Relaxed structures: Fm-3m BaO(100) on Fm-3m TbN(100)

4 cells of BaO(100) on 5 of TbN(100), with [01-1] along [01-3]; the film is strained by −0.4% and −0.4% in the plane and +0.5% along its normal. The learned potential PET-MAD placed the film on the substrate, for up to three pairs of terminations. DFT then relaxed up to 6 Å on each side of the interface, with the rest of the substrate held and the rest of the film rigid, and the same atoms of each slab alone.

The interface (28 Ba, 45 N, 28 O and 45 Tb atoms), relaxed in r2SCAN+rVV10:
146
Lattice="3.4758 6.9516 0 -6.9516 3.4758 0 0 0 53.76" pbc="T T F"
N -1.743 1.734 7.243
Tb -3.476 3.474 7.209
Tb 0 3.474 7.209
N -5.219 5.21 7.243
N -1.743 5.21 7.243
N 1.733 5.21 7.243
Tb -3.476 6.95 7.209
Tb 0 6.95 7.209
N -1.743 8.686 7.243
Tb -3.476 10.425 7.209
Tb -1.734 1.739 9.582
N -3.481 3.474 9.566
N -0.005 3.474 9.566
Tb -5.21 5.214 9.582
Tb -1.734 5.214 9.582
Tb 1.742 5.214 9.582
N -3.481 6.95 9.566
N -0.005 6.95 9.566
N 3.47 6.95 9.566
Tb -1.734 8.69 9.582
Tb 0 0 12.025
N -1.738 1.738 12.025
Tb -3.476 3.476 12.025
Tb 0 3.476 12.025
N -5.214 5.214 12.025
N -1.738 5.214 12.025
N 1.738 5.214 12.025
Tb -3.476 6.952 12.025
Tb 0 6.952 12.025
N -1.738 8.69 12.025
N 0 0 14.483
Tb -1.738 1.738 14.483
N -3.476 3.476 14.483
N 0 3.476 14.483
Tb -5.214 5.214 14.483
Tb -1.738 5.214 14.483
Tb 1.738 5.214 14.483
N -3.476 6.952 14.483
N 0 6.952 14.483
Tb -1.738 8.69 14.483
Tb 0 0 16.941
N -1.738 1.738 16.941
Tb -3.476 3.476 16.941
Tb 0 3.476 16.941
N -5.214 5.214 16.941
N -1.738 5.214 16.941
N 1.738 5.214 16.941
Tb -3.476 6.952 16.941
Tb 0 6.952 16.941
N -1.738 8.69 16.941
N 0 0 19.399
Tb -1.738 1.738 19.399
N -3.476 3.476 19.399
N 0 3.476 19.399
Tb -5.214 5.214 19.399
Tb -1.738 5.214 19.399
Tb 1.738 5.214 19.399
N -3.476 6.952 19.399
N 0 6.952 19.399
Tb -1.738 8.69 19.399
Tb 0 0 21.857
N -1.738 1.738 21.857
Tb -3.476 3.476 21.857
Tb 0 3.476 21.857
N -5.214 5.214 21.857
N -1.738 5.214 21.857
N 1.738 5.214 21.857
Tb -3.476 6.952 21.857
Tb 0 6.952 21.857
N -1.738 8.69 21.857
N -6.95 3.476 24.242
Tb -1.7 1.704 24.327
N -3.482 3.465 24.345
N 0.008 3.472 24.343
Tb -5.245 5.176 24.328
Tb -1.74 5.213 24.285
Tb 1.775 5.251 24.328
N -3.486 6.958 24.346
N 0.004 6.96 24.344
Tb -1.774 8.723 24.33
Tb 0.022 3.508 26.641
N -1.745 5.212 26.613
Tb -0.029 6.97 26.644
N -1.71 1.778 26.703
Tb -3.443 3.446 26.652
N -5.178 5.194 26.707
N 1.695 5.244 26.708
Tb -3.502 6.922 26.654
N -1.762 8.65 26.713
Tb -6.941 3.487 27.084
O -6.917 3.505 29.371
Ba -1.002 2.608 29.906
Ba -4.318 4.577 29.904
Ba 0.974 5.922 29.898
Ba -2.35 7.909 29.894
O -3.431 1.859 30.142
O -5.113 7.012 30.143
O -1.66 5.263 30.186
O -0.809 2.588 32.635
O 0.989 6.127 32.646
Ba -3.416 1.783 32.714
Ba -6.888 3.518 32.726
O -4.345 4.398 32.651
Ba -1.675 5.26 32.701
Ba -5.147 6.998 32.714
O -2.538 7.922 32.661
O -3.41 1.784 35.48
Ba -0.803 2.653 35.48
O -6.886 3.522 35.48
Ba -4.279 4.391 35.48
O -1.672 5.26 35.48
Ba 0.935 6.129 35.48
O -5.148 6.998 35.48
Ba -2.541 7.867 35.48
Ba -3.41 1.784 38.252
O -0.803 2.653 38.252
Ba -6.886 3.522 38.252
O -4.279 4.391 38.252
Ba -1.672 5.26 38.252
O 0.935 6.129 38.252
Ba -5.148 6.998 38.252
O -2.541 7.867 38.252
O -3.41 1.784 41.024
Ba -0.803 2.653 41.024
O -6.886 3.522 41.024
Ba -4.279 4.391 41.024
O -1.672 5.26 41.024
Ba 0.935 6.129 41.024
O -5.148 6.998 41.024
Ba -2.541 7.867 41.024
Ba -3.408 1.788 43.81
Ba -6.883 3.526 43.81
Ba -1.67 5.264 43.81
Ba -5.146 7.002 43.81
O -0.81 2.653 43.868
O -4.286 4.391 43.868
O 0.928 6.129 43.868
O -2.548 7.867 43.868
O -3.409 1.772 46.407
O -6.885 3.51 46.407
O -1.671 5.248 46.407
O -5.147 6.986 46.407
Ba -0.804 2.653 46.549
Ba -4.28 4.391 46.549
Ba 0.934 6.128 46.549
Ba -2.542 7.866 46.549

The strained slab of Fm-3m BaO(100) alone (28 Ba and 28 O atoms), relaxed in r2SCAN+rVV10:
56
Lattice="3.4758 6.9516 0 -6.9516 3.4758 0 0 0 30.24" pbc="T T F"
Ba -0.801 2.655 6.832
Ba -4.276 4.393 6.833
Ba 0.937 6.13 6.833
Ba -2.539 7.869 6.833
O -3.404 1.776 6.973
O -6.88 3.515 6.973
O -1.666 5.252 6.973
O -5.143 6.99 6.973
O -0.801 2.654 9.487
O -4.276 4.392 9.487
O 0.937 6.129 9.487
O -2.538 7.868 9.486
Ba -3.407 1.785 9.57
Ba -6.883 3.524 9.569
Ba -1.669 5.26 9.57
Ba -5.144 6.999 9.57
O -3.406 1.786 12.354
Ba -0.799 2.654 12.354
O -6.882 3.523 12.354
Ba -4.275 4.392 12.354
O -1.668 5.261 12.354
Ba 0.939 6.13 12.354
O -5.144 6.999 12.354
Ba -2.537 7.868 12.354
Ba -3.406 1.786 15.126
O -0.799 2.654 15.126
Ba -6.882 3.523 15.126
O -4.275 4.392 15.126
Ba -1.668 5.261 15.126
O 0.939 6.13 15.126
Ba -5.144 6.999 15.126
O -2.537 7.868 15.126
O -3.406 1.786 17.898
Ba -0.799 2.654 17.898
O -6.882 3.523 17.898
Ba -4.275 4.392 17.898
O -1.668 5.261 17.898
Ba 0.939 6.13 17.898
O -5.144 6.999 17.898
Ba -2.537 7.868 17.898
Ba -3.404 1.79 20.684
O -0.806 2.654 20.742
Ba -6.879 3.527 20.684
O -4.282 4.392 20.742
Ba -1.666 5.265 20.684
O 0.932 6.13 20.742
Ba -5.141 7.003 20.684
O -2.544 7.868 20.742
O -3.405 1.774 23.281
O -6.88 3.512 23.281
O -1.667 5.249 23.281
O -5.142 6.987 23.281
Ba -0.8 2.654 23.423
Ba -4.275 4.392 23.423
Ba 0.938 6.13 23.423
Ba -2.537 7.868 23.423
